Relaxed structures: amorphous Ge5Se89S6

A learned potential made each cell by melting and quenching, and DFT then relaxed it at 0 K.

A cell of the glass, with its volume free (5 Ge, 6 S and 89 Se atoms), relaxed in r2SCAN+rVV10:
100
Lattice="14.5307 0 0 0 14.5307 0 0 0 14.5307" pbc="T T T"
Se 8.755 6.063 0.418
Se 12.762 11.244 0.458
Se 5.505 7.747 0.599
Se 1.147 13.733 0.558
Se 10.953 5.249 0.749
Ge 3.344 12.876 0.692
Se 3.121 10.507 0.786
S 6.57 11.99 0.77
Se 9.047 9.382 1.015
Se 1.543 3.127 1.145
Se 7.358 13.992 1.187
Se 7.258 2.714 1.403
Se 12.904 1.716 1.456
Se 4.902 3.18 1.615
Se 13.996 3.762 2.007
Se 14.425 8.76 1.957
Se 7.264 10.472 2.218
S 10.752 9.512 2.373
Ge 1.46 10.551 2.442
Se 0.396 12.737 2.54
Se 4.474 13.569 2.736
Se 0.981 6.904 2.854
Se 10.095 0.412 3.449
Se 12.438 0.563 3.443
S 3.023 0.433 3.644
Ge 4.165 2.37 3.725
Se 7.409 5.78 3.827
Se 5.082 6.1 3.751
Se 10.445 7.875 3.821
Se 9.2 2.22 4.63
Se 2.345 3.695 4.576
Se 4.472 9.862 4.586
Se 13.923 6.98 4.689
Se 2.204 10.372 4.708
Se 8.479 8.74 4.846
Se 9.143 10.987 5.114
S 5.846 2.309 5.215
Se 4.569 7.659 5.428
Se 12.767 10.643 5.371
Se 12.396 3.72 5.561
S 13.825 12.675 5.867
Se 7.717 4.93 6.032
Se 14.211 5.161 6.082
Se 3.385 4.255 6.63
Se 9.677 6.117 6.688
Se 10.872 10.745 6.696
Se 12.385 14.019 6.674
Se 8.341 13.899 6.781
Se 9.325 1.504 6.903
Se 4.492 2.241 6.987
Se 0.116 8.663 7.291
Se 2.7 13.224 7.305
Se 11.018 4.301 7.362
Se 6.542 9.988 7.504
Se 1.756 7.2 8.083
Se 6.4 14.009 8.053
Se 2.623 11.059 8.156
Se 0.405 2.43 8.638
Se 0.36 10.588 8.68
Se 8.447 10.415 8.831
Se 12.568 13.369 9.061
Se 5.306 8.988 9.194
Se 3.086 14.476 9.267
Se 8.197 6.192 9.44
Se 11.773 7.5 9.56
Se 0.941 0.603 9.948
Se 0.599 6.018 9.865
Se 11.765 9.853 9.875
Se 10.444 13.645 9.857
Se 1.667 4 9.978
Se 5.063 4.727 10.309
Se 7.141 14.012 10.305
Se 10.793 1.471 10.434
Se 5.037 10.932 10.533
Ge 7.324 11.634 10.546
Se 5.724 2.481 10.592
Se 10.171 6.378 10.817
Se 6.733 5.989 11.337
Se 0.878 9.063 11.31
Ge 13.304 10.094 11.699
Se 12.625 4.206 11.91
Se 13.953 12.399 11.911
Se 9.182 2.114 11.952
Se 7.742 8.875 12.317
Se 2.99 6.649 12.388
Se 8.595 11.055 12.469
S 5.325 2.098 12.733
Se 3.46 0.936 12.845
Se 13.942 2.479 12.83
Se 4.247 13.24 13.04
Se 0.991 7.625 13.266
Se 5.575 9.137 13.278
Se 1.371 3.674 13.37
Se 12.427 5.876 13.54
Se 12.357 13.019 13.544
Se 12.061 9.429 13.611
Se 10.101 1.437 14.045
Se 7.549 4.19 14.152
Se 4.201 5.888 14.168
Se 9.375 13.783 14.341

A cell of the glass, with its volume free (5 Ge, 6 S and 89 Se atoms), relaxed in r2SCAN+rVV10:
100
Lattice="14.5433 0 0 0 14.5433 0 0 0 14.5433" pbc="T T T"
Se 10.929 4.361 0.184
Se 0.546 8.468 0.38
Se 11.028 0.688 0.536
Se 3.356 10.194 0.484
Se 9.789 10.099 0.65
Se 12.397 2.593 0.763
Se 7.362 7.049 0.839
Se 7.678 1.955 1.035
Se 0.561 4.891 0.952
S 11.889 10.657 1.057
Se 8.541 12.014 1.164
Se 5.923 0.479 1.298
Se 6.002 5.181 1.277
Se 1.714 0.244 1.551
Se 4.768 11.328 1.997
Se 10.857 5.666 2.109
Se 3.975 6.077 2.098
Se 9.481 1.01 2.247
Se 0.439 6.963 2.158
Se 12.452 9.598 2.903
Se 7.678 11.672 3.288
Se 4.343 3.059 3.404
Se 0.922 1.296 3.483
Se 13.182 0.602 3.618
Se 9.245 4.713 3.576
Se 1.697 10.416 3.633
Se 4.017 13.366 3.833
Se 7.8 6.49 4.098
Se 4.205 5.308 4.305
Se 0.12 4.446 4.476
Se 11.405 10.763 4.648
Se 5.363 9.482 4.652
Ge 3.692 11.2 4.744
Se 12.327 4.496 4.809
Se 8.678 13.203 4.907
Se 5.523 1.828 4.972
Se 9.231 8.081 5.07
Se 1.987 7.395 5.331
Se 0.576 9.382 5.378
Se 3.79 0.411 5.722
Se 12.815 14.202 5.698
Se 13.172 11.858 5.774
S 0.773 5.75 6.138
Se 6.934 12.938 6.395
Se 12.252 3.19 6.768
Se 10.094 6.755 6.835
Se 7.199 4.415 6.9
S 1.733 12.902 6.871
Se 5.666 9.385 6.985
Se 3.368 11.326 7.155
Se 7.502 10.866 7.374
S 1.48 2.784 7.61
Se 3.923 5.428 7.956
Se 8.152 6.313 8.02
Se 2.881 7.589 7.956
Se 9.278 1.675 8.1
Se 10.616 10.456 8.334
Se 7.174 2.771 8.52
Se 4.489 0.481 8.638
Se 11.859 4.551 8.625
Ge 2.301 14.046 8.724
Se 14.421 9.278 8.783
Se 0.633 1.267 8.923
Se 2.648 3.947 9.178
Se 13.278 13.005 9.303
Se 14.008 5.389 9.356
Se 9.023 14.415 9.497
Ge 12.655 10.718 9.564
Se 9.255 9.533 10.003
Se 13.739 7.496 10.247
Se 5.895 11.001 10.163
Se 5.615 6.795 10.285
Se 3.673 8.149 10.354
Se 2.322 12.523 10.528
Se 4.503 1.19 10.943
Se 10.336 6.298 10.914
Se 8.131 11.372 10.98
Se 11.922 1.275 11.441
Se 9.733 4.107 11.433
S 6.929 8.04 11.564
Ge 12.754 13.585 11.552
Se 9.659 0.688 11.671
Se 2.088 6.923 11.888
Se 12.389 10.248 11.889
Se 6.317 0.086 12.057
Se 7.487 4.396 12.188
Se 4.662 11.146 12.153
Se 1.789 14.118 12.222
Se 11.025 12.129 12.314
Se 3.946 3.945 12.566
Ge 7.785 6.597 13.094
Se 10.07 7.242 13.058
Se 14.41 13.149 13.185
Se 14.243 5.634 13.379
Se 3.708 6.224 13.372
Se 5.025 9.287 13.669
S 13.299 7.508 13.974
Se 5.712 13.458 13.974
Se 3.665 2.51 14.325
Se 1.324 1.814 14.368

A cell of the glass, with its volume free (5 Ge, 6 S and 89 Se atoms), relaxed in r2SCAN+rVV10:
100
Lattice="14.5264 0 0 0 14.5264 0 0 0 14.5264" pbc="T T T"
Se 2.502 1.845 0.209
Se 0.533 3.172 0.351
Ge 7.655 3.574 0.523
Se 10.748 9.025 0.729
Se 8.215 1.222 0.753
Se 13.424 1.577 0.809
Se 14.461 9.913 0.796
Se 11.727 12.94 0.771
Se 7.329 11.807 1.109
Se 7.136 7.877 1.349
S 10.831 4.254 1.515
Se 3.68 11.75 1.538
Se 4.018 3.065 1.556
Se 12.226 7.559 1.766
Se 5.615 6.172 1.869
Se 4.325 13.816 2.45
Se 6.972 4.415 2.645
Se 10.804 5.999 2.845
Se 0.441 10.705 3.007
Se 8.008 10.677 3.044
Se 13.632 0.957 3.073
Se 2.259 0.019 3.255
Se 3.547 8.598 3.459
S 3.17 3.283 3.566
Se 2.274 5.304 3.585
Se 14.467 4.956 3.709
Se 11.709 11.228 3.686
Se 1.198 8.648 3.775
Se 9.559 12.082 4.124
Se 12.142 2.405 4.175
Se 10.388 1.022 4.979
Se 6.452 1.884 4.979
Se 12.886 8.072 5.179
Se 2.814 11.811 5.607
Se 2.187 14.071 5.579
Se 6.333 8.761 5.731
Se 6.151 6.352 5.802
Se 9.346 8.122 5.83
Se 3.979 8.864 5.81
Se 12.29 10.307 5.802
Ge 14.438 4.568 6.078
Se 8.489 6.066 6.085
Se 7.233 0.144 6.277
Se 5.173 13.256 6.278
Se 0.941 2.424 6.397
Se 12.078 4.585 6.574
Se 6.742 11.564 6.621
Se 6.177 3.397 6.764
S 11.031 0.624 7.013
Se 12.191 13.2 7.038
Se 4.014 4.331 7.087
Se 0.965 10.633 7.219
Se 1.057 6.24 7.272
Ge 13.605 7.567 7.421
Se 2.507 2.845 8.089
Se 10.063 9.058 8.295
Se 11.999 6.088 8.394
Se 2.985 10.7 8.593
S 9.676 11.314 8.603
Se 9.79 3.237 8.689
Se 6.319 10.588 8.738
Se 13.87 9.415 8.785
S 11.433 12.263 8.901
Se 4.148 7.374 8.958
Se 7.957 4.5 9.424
Se 0.209 13.198 9.517
Se 8.271 8.106 9.623
Se 9.436 1.169 9.816
Se 14.095 3.817 10.149
Se 5.963 1.211 10.233
Se 2.829 9.025 10.155
Se 6.986 12.118 10.43
Se 5.054 6.078 10.631
Se 13.676 0.307 10.749
Se 8.973 6.173 10.755
Se 4.1 0.054 10.971
Se 3.19 4.677 11.143
Se 0.716 2.047 11.167
Se 0.838 11.619 11.201
Se 12.313 4.115 11.656
Se 5.115 12.503 11.713
Se 9.398 1.752 12.062
Se 13.243 11.156 12.089
Ge 7 1.738 12.328
Se 12.842 7.758 12.441
Se 10.638 8.281 12.957
Se 5.336 9.249 12.983
Se 6.147 3.791 13.242
Se 13.111 5.574 13.293
Se 2.828 5.182 13.388
Se 1.922 7.343 13.412
Se 10.178 12.959 13.544
Se 7.094 7.734 13.55
Se 8.747 11.139 13.876
S 6.622 0.309 14.039
Se 2.769 12.31 13.972
Se 9.576 4.75 14.287
Ge 13.684 11.913 14.315
Se 3.62 8.636 14.431
Se 0.843 13.576 14.485

A cell of the glass, with its volume free (5 Ge, 6 S and 89 Se atoms), relaxed in r2SCAN+rVV10:
100
Lattice="14.6005 0 0 0 14.6005 0 0 0 14.6005" pbc="T T T"
Se 7.362 9.73 0.054
Se 3.63 10.146 0.061
Se 1.438 1.278 0.654
Se 12.08 2.562 0.704
Se 6.404 6.241 1.002
Se 6.457 11.589 1.143
Se 12.536 8.126 1.197
Se 14.546 14.083 1.223
Se 12.143 5.769 1.48
Se 11.914 12.469 1.634
Se 2.895 11.734 1.708
Se 2.743 6.71 2.057
Se 5.853 2.227 2.186
Se 8.4 6.399 2.216
Se 8.433 12.41 2.179
Se 0.681 2.773 2.255
Se 4.048 3.644 2.517
Se 9.956 0.524 2.621
S 11.933 1.51 2.656
Se 1.325 8.347 2.967
Se 8.821 8.571 3.056
Se 5.127 9.017 3.241
S 11.788 10.892 3.19
Ge 2.961 10.03 3.381
Se 7.293 3.326 3.749
Se 11.554 5.718 3.73
Se 4.399 6.816 3.715
Se 2.358 2.707 3.923
Se 13.812 10.978 4.102
Ge 8.688 1.518 4.398
Se 8.222 12.259 4.499
Se 2.184 13.197 4.64
Se 4.391 13.947 4.668
Se 13.104 4.375 4.866
Se 13.398 14.544 4.859
Se 0.345 5.776 5.286
Se 7.998 8.663 5.28
Se 7.371 14.321 5.281
Se 2.382 10.988 5.489
Se 13.398 12.351 5.944
Se 10.194 2.498 5.982
Se 9.287 4.654 6.157
Se 13.899 7.643 6.237
Se 11.106 10.178 6.584
Se 13.48 1.348 6.658
Se 5.158 3.819 6.689
Se 5.225 7.593 6.788
Se 9.767 8.243 6.772
Se 4.279 0.107 6.975
Se 1.271 1.183 7.081
S 10.767 13.761 7.169
Se 5.955 1.687 7.301
Se 2.888 7.819 7.279
Se 7.687 11.607 7.939
Ge 10.068 11.794 8.017
Se 8.044 4.697 8.159
Se 13.004 6.866 8.258
Se 2.033 4.597 8.456
Se 4.319 4.536 8.787
Se 14.361 11.14 8.842
Se 10.103 0.425 8.865
Se 6.203 7.8 8.879
Se 1.381 2.369 9.062
Se 5.176 9.922 9.218
Se 7.204 13.536 9.327
Se 3.038 8.993 9.357
Se 1.727 12.08 9.693
Se 9.444 5.669 9.786
Se 4.925 13.238 9.789
Se 14.511 7.585 9.914
Se 12.357 2.918 9.971
Se 10.54 11.837 10.369
Se 13.662 9.688 10.541
Se 11.474 13.997 10.472
Se 0.96 14.05 10.792
Ge 10.349 3.79 10.94
Se 13.683 4.515 11.127
S 8.786 2.194 11.17
Se 3.733 6.371 11.646
S 4.854 12.494 11.899
Se 14.025 13.147 12.29
Se 2.374 3.102 12.364
Se 5.246 7.848 12.66
Se 8.265 10.747 12.713
Se 5.7 1.136 12.824
Se 0.069 3.296 12.907
Se 10.965 4.76 13.05
Se 2 9.792 13.028
S 4.278 14.116 13.027
Se 7.027 6.436 13.294
Ge 9.209 1.849 13.366
Se 3.433 4.822 13.485
Se 1.026 7.668 13.466
Se 13.301 8.021 13.62
Se 9.626 12.406 13.589
Se 11.432 0.962 13.714
Se 11.757 11.466 14.134
Se 7.524 0.426 14.232
Se 9.057 4.04 14.27
Se 0.632 12.507 14.258

A cell of the glass, with its volume free (5 Ge, 6 S and 89 Se atoms), relaxed in r2SCAN+rVV10:
100
Lattice="14.4951 0 0 0 14.4951 0 0 0 14.4951" pbc="T T T"
Se 2.96 3.237 0.001
Se 3.804 8.952 -0.001
Se 9.061 9.858 0.03
Se 10.565 5.965 0.242
Se 12.585 3.428 0.442
Se 8.35 5.093 0.426
Se 14.067 1.612 0.464
Se 13.89 5.366 0.579
Se 2.739 14.047 0.809
Se 4.914 4.269 0.88
Se 4.997 13.411 1.002
Se 7.209 6.925 1.276
Se 12.139 10.423 1.255
Se 8.751 13.171 1.624
Ge 2.623 1.718 1.846
Se 5.89 2.401 1.867
Se 10.855 6.92 2.342
Se 4.036 8.566 2.303
Se 10.59 0.027 2.394
Se 0.395 1.773 2.713
S 6.703 10.77 2.857
Se 1.931 7.711 2.996
Se 13.082 9.381 3.11
Se 9.191 1.538 3.469
Se 2.437 5.488 3.478
Se 14.417 12.974 3.502
Se 4.224 2.11 3.558
Se 7.606 6.812 3.584
Se 0.504 10.755 3.622
Se 8.451 9.82 3.798
Se 11.056 5.148 3.898
Se 13.334 4.851 4.208
Se 5.807 5.413 4.225
Se 3.489 12.145 4.252
Se 10.047 11.518 4.461
Ge 5.52 11.014 4.773
Se 13.129 7.005 5.429
Se 12.128 0.804 5.468
Se 6.942 3.863 5.517
Se 13.048 13.187 5.526
Se 8.679 0.699 5.625
Se 1.75 2.003 5.602
Se 5.436 8.737 5.636
Se 6.458 14.428 5.564
Se 3.112 5.337 5.758
Se 10.962 9.813 5.751
Se 0.437 7.984 6.414
Se 2.568 11.862 6.406
Se 6.727 12.246 6.41
Se 1.302 4.119 6.596
Se 13.069 2.254 7.124
Se 8.729 7.334 7.378
Se 3.902 8.703 7.39
Se 1.326 0.608 7.486
Se 3.237 13.721 7.642
Se 6.435 4.834 7.656
Se 9.567 9.495 7.687
Se 10.643 6.003 7.828
S 11.097 12.329 8.297
Se 14.39 7.26 8.7
Se 5.317 10.137 8.745
Se 13.094 11.455 8.656
Se 3.97 2.13 8.839
Se 6.208 2.845 8.847
S 9.4 2.755 8.932
Se 12.241 1.308 9.12
Se 7.609 14.28 9.119
Se 3.034 5.721 9.681
Ge 10.261 4.665 9.758
Se 1.73 7.748 9.982
Se 14.002 14.486 10.056
Se 5.12 6.608 10.175
Se 12.531 9.815 10.224
Se 7.998 12.278 10.315
Ge 10.354 12.634 10.436
Se 12.485 4.158 10.512
Ge 8.738 1.334 10.561
Se 8.021 9.062 11.035
Se 4.628 10.057 10.956
Se 3.576 2.168 11.194
Se 1.365 2.929 11.243
Se 1.387 11.886 11.322
Se 3.705 12.179 11.381
Se 8.917 5.496 11.517
Se 12.833 6.346 11.545
Se 9.815 7.703 11.537
Se 10.575 0.239 11.587
S 0.168 1.177 11.801
Se 11.689 11.304 11.876
Se 7.335 2.371 12.204
Se 5.412 5.955 12.453
Se 0.159 5.811 12.884
Se 7.161 9.541 13.258
Se 3.501 6.842 13.464
Se 0.867 11.644 13.607
S 6.136 13.722 13.645
Se 7.689 0.809 13.953
S 12.828 9.141 14.07
Se 0.536 9.378 14.055
Se 9.533 12.155 14.142

A cell of the glass, with its volume free (5 Ge, 6 S and 89 Se atoms), relaxed in r2SCAN+rVV10:
100
Lattice="14.509 0 0 0 14.509 0 0 0 14.509" pbc="T T T"
Se 4.645 1.909 0.063
Se 9.352 14.466 0.191
Ge 9.515 8.828 0.43
Se 9.624 2.154 0.769
S 13.237 0.805 0.881
Se 2.85 3.195 0.857
Se 10.313 11.039 0.858
Se 0.976 12.622 0.955
Se 4.347 14.301 1.032
Se 8.918 5.507 1.594
Se 0.786 10.38 1.594
Se 13.237 13.253 1.601
Se 5.033 7.593 1.794
Se 13.506 4.124 1.925
Se 6.737 10.803 1.874
Se 9.744 7.549 2.437
Se 4.648 9.88 2.358
Se 1.727 5.815 2.623
Ge 13.692 1.896 2.794
Se 5.733 14.051 2.909
Se 0.236 7.637 2.977
Se 6.917 2.631 3.189
Se 7.178 4.937 3.199
Se 3.826 6.464 3.463
Se 1.302 1.336 3.724
Se 10.705 3.372 3.847
Se 12.326 5.051 3.775
Se 8.082 10.568 3.809
Se 12.053 1.535 4.508
Se 9.249 14.182 4.516
Se 11.822 11.868 4.564
Se 4.098 14.087 4.612
Se 1.134 12.306 4.923
Se 7.993 1.543 5.126
Se 0.803 8.48 5.076
Se 11.033 9.71 5.154
Se 7.733 12.4 5.198
Se 0.464 14.506 5.491
Se 2.97 4.224 5.625
S 4.344 1.254 6.021
Se 8.59 7.184 5.992
Se 4.931 8.529 5.951
Se 10.644 6.074 6.269
Se 2.897 11.684 6.331
Se 13.842 7.623 6.699
Se 11.566 12.864 6.651
Se 1.072 5.038 6.787
Se 13.844 3.481 6.886
Se 10.235 3.935 7.157
Ge 12.368 9.451 7.165
Se 4.503 4.986 7.26
S 8.802 8.89 7.416
Se 3.709 7.181 7.476
Se 5.649 10.18 7.469
Se 1.721 10.048 7.718
Se 13.272 11.604 7.727
Se 5.177 0.401 7.884
Se 8.563 12.878 8.43
S 13.83 0.22 8.741
Se 7.118 8.903 8.814
Ge 14.427 2.39 8.927
Se 3.226 14.047 8.904
Se 9.306 0.515 9.009
Se 2.205 2.952 9.18
Se 11.397 8.51 9.2
Se 6.834 3.577 9.307
Se 10.36 4.363 9.48
Se 8.24 5.405 9.63
Se 6.546 12.58 9.612
Se 2.608 9.93 9.834
Se 14.428 6.479 9.91
Se 13.408 8.637 10.386
Se 2.721 1.127 10.569
Ge 12.735 0.492 10.687
Se 10.425 0.079 11.018
Se 13.251 2.809 10.975
Se 1.426 11.632 11.032
Se 6.32 2.816 11.454
Se 7.171 11.282 11.496
Se 1.539 6.325 11.554
Se 5.524 7.325 11.57
Se 4.273 3.916 11.797
Se 3.284 12.605 11.983
Se 7.782 7.459 12.106
Se 12.68 11.569 12.304
Se 13.592 13.737 12.538
Se 10.09 4.572 12.778
Se 7.626 0.171 13.034
Se 10.462 11.516 13.026
Se 4.69 5.769 13.153
Se 11.028 7.999 13.235
Se 6.399 12.729 13.218
Se 2.843 9.131 13.38
Se 0.556 5.329 13.483
S 11.02 2.817 13.615
Se 1.126 3.084 13.682
S 11.381 6.005 14.023
Se 7.344 8.943 13.97
Se 3.635 11.182 13.987
Se 0.522 9.223 14.097
